Relaxed point defects in WZnAl2 (I4/mmm)

Each is one defect in a periodic cell, named by the atoms that it adds and removes. Nearby atoms may have rearranged, and its site needn't be the most stable one. Unless it was free, the lattice is the bulk crystal's, which may come from another functional.

One interstitial H atom (Al16HW8Zn8), relaxed in r2SCAN with the lattice free:
33
Lattice="-7.5593 0 0 0 -7.5593 0 0 0 8.217" pbc="T T T"
W -3.804 -7.535 0.003
Zn -5.692 -5.643 0
Zn -1.917 -5.643 0
W -0.025 -3.756 0.003
Zn -5.692 -1.868 0
Zn -1.917 -1.868 0
H -0.025 -7.535 1.728
Al -5.617 -7.535 2.082
Al -1.991 -7.535 2.082
Al -3.804 -5.623 2.051
Al -0.025 -5.569 2.082
Al -5.672 -3.756 2.051
Al -1.937 -3.756 2.051
Al -3.804 -1.888 2.051
Al -0.025 -1.943 2.082
Zn -3.804 -7.535 4.146
W -5.699 -5.65 4.097
W -1.91 -5.65 4.097
Zn -3.804 -3.756 4.123
Zn -0.025 -3.756 4.146
W -5.699 -1.861 4.097
W -1.91 -1.861 4.097
Zn -0.025 -7.535 4.157
Al -5.688 -7.535 6.156
Al -1.92 -7.535 6.156
Al -3.804 -5.641 6.161
Al -0.025 -5.64 6.156
Al -5.69 -3.756 6.161
Al -1.918 -3.756 6.161
Al -3.804 -1.87 6.161
Al -0.025 -1.872 6.156
W -0.025 -7.535 8.207
W -3.804 -3.756 8.211
